Relaxed structures from a DFT study of atomic I adsorbed on Hf/N-terminated HfN(100)

They can include metastable forms and reference structures, such as a clean host or a free molecule. Learned potentials proposed many of the starting structures, and made any amorphous part.

A slab (Hf40IN40), relaxed in rev-vdW-DF2 with the first 40 atoms held:
81
Lattice="10.1277 0 0 0 10.1277 0 0 0 22.5" pbc="T T F"
N 0.01 0 6
Hf 5.074 0 6
N 3.048 1.013 6
Hf 8.112 1.013 6
Hf 1.023 2.026 6
N 6.087 2.026 6
Hf 4.061 3.038 6
N 9.125 3.038 6
N 2.035 4.051 6
Hf 7.099 4.051 6
Hf 0.01 5.064 6
N 5.074 5.064 6
Hf 3.048 6.077 6
N 8.112 6.077 6
N 1.023 7.089 6
Hf 6.087 7.089 6
N 4.061 8.102 6
Hf 9.125 8.102 6
Hf 2.035 9.115 6
N 7.099 9.115 6
Hf 0.01 0 8.265
N 5.074 0 8.265
Hf 3.048 1.013 8.265
N 8.112 1.013 8.265
N 1.023 2.026 8.265
Hf 6.087 2.026 8.265
N 4.061 3.038 8.265
Hf 9.125 3.038 8.265
Hf 2.035 4.051 8.265
N 7.099 4.051 8.265
N 0.01 5.064 8.265
Hf 5.074 5.064 8.265
N 3.048 6.077 8.265
Hf 8.112 6.077 8.265
Hf 1.023 7.089 8.265
N 6.087 7.089 8.265
Hf 4.061 8.102 8.265
N 9.125 8.102 8.265
N 2.035 9.115 8.265
Hf 7.099 9.115 8.265
Hf 8.11 1.015 10.532
Hf 1.02 2.023 10.532
Hf 4.061 3.038 10.532
Hf 7.102 4.053 10.532
Hf 0.012 5.061 10.532
Hf 3.057 6.092 10.526
Hf 6.071 7.098 10.526
Hf 9.125 8.102 10.532
Hf 2.051 9.106 10.526
Hf 5.065 10.112 10.526
N 3.049 1.011 10.563
N 6.082 2.021 10.559
N 9.125 3.038 10.552
N 2.04 4.056 10.559
N 5.074 5.066 10.563
N 8.107 6.081 10.559
N 1.024 7.09 10.563
N 4.061 8.102 10.579
N 7.097 9.115 10.563
N 0.015 10.123 10.559
Hf 0.006 0.001 12.709
Hf 3.049 1.008 12.719
Hf 6.088 2.03 12.709
Hf 9.125 3.038 12.711
Hf 2.034 4.047 12.709
Hf 5.073 5.068 12.719
Hf 8.116 6.075 12.709
Hf 1.027 7.09 12.718
Hf 7.095 9.114 12.719
N 5.08 0.012 12.801
N 3.042 6.064 12.801
N 6.099 7.083 12.8
N 2.023 9.121 12.801
N 8.108 1.013 12.853
N 1.022 2.022 12.853
N 4.061 3.038 12.851
N 7.1 4.054 12.853
N 0.013 5.063 12.853
Hf 4.061 8.102 12.864
N 9.125 8.102 12.851
I 4.066 8.102 15.745

A slab (Hf40IN40), relaxed in rev-vdW-DF2 with the first 40 atoms held:
81
Lattice="10.1277 0 0 0 10.1277 0 0 0 22.5" pbc="T T F"
N 0.01 0 6
Hf 5.074 0 6
N 3.048 1.013 6
Hf 8.112 1.013 6
Hf 1.023 2.026 6
N 6.087 2.026 6
Hf 4.061 3.038 6
N 9.125 3.038 6
N 2.035 4.051 6
Hf 7.099 4.051 6
Hf 0.01 5.064 6
N 5.074 5.064 6
Hf 3.048 6.077 6
N 8.112 6.077 6
N 1.023 7.089 6
Hf 6.087 7.089 6
N 4.061 8.102 6
Hf 9.125 8.102 6
Hf 2.035 9.115 6
N 7.099 9.115 6
Hf 0.01 0 8.265
N 5.074 0 8.265
Hf 3.048 1.013 8.265
N 8.112 1.013 8.265
N 1.023 2.026 8.265
Hf 6.087 2.026 8.265
N 4.061 3.038 8.265
Hf 9.125 3.038 8.265
Hf 2.035 4.051 8.265
N 7.099 4.051 8.265
N 0.01 5.064 8.265
Hf 5.074 5.064 8.265
N 3.048 6.077 8.265
Hf 8.112 6.077 8.265
Hf 1.023 7.089 8.265
N 6.087 7.089 8.265
Hf 4.061 8.102 8.265
N 9.125 8.102 8.265
N 2.035 9.115 8.265
Hf 7.099 9.115 8.265
Hf 8.106 1.013 10.531
Hf 1.018 2.027 10.527
Hf 4.066 3.037 10.527
Hf 7.106 4.051 10.532
Hf 0.014 5.075 10.538
Hf 3.045 6.09 10.513
Hf 6.079 7.098 10.537
Hf 9.133 8.094 10.537
Hf 2.039 9.101 10.513
Hf 5.07 10.117 10.538
N 3.043 1.009 10.56
N 6.085 2.023 10.553
N 9.127 3.04 10.553
N 2.041 4.056 10.56
N 5.071 5.067 10.56
N 8.112 6.079 10.562
N 1.025 7.091 10.585
N 4.059 8.101 10.585
N 7.1 9.112 10.562
N 0.013 10.125 10.56
Hf 0.005 0.002 12.709
Hf 3.05 1.014 12.709
Hf 6.086 2.025 12.709
Hf 9.126 3.039 12.709
Hf 2.033 4.049 12.71
Hf 5.079 5.062 12.71
N 3.063 6.035 12.728
Hf 8.122 6.078 12.719
Hf 7.091 9.113 12.719
N 2.021 9.157 12.729
N 1.022 2.025 12.849
N 4.062 3.039 12.849
Hf 1.052 7.099 12.813
Hf 4.032 8.092 12.812
N 5.067 0.001 12.856
N 8.109 1.012 12.853
N 7.103 4.052 12.853
N 0.017 5.063 12.856
N 6.086 7.084 12.854
N 9.126 8.108 12.855
I 2.542 7.59 15.543
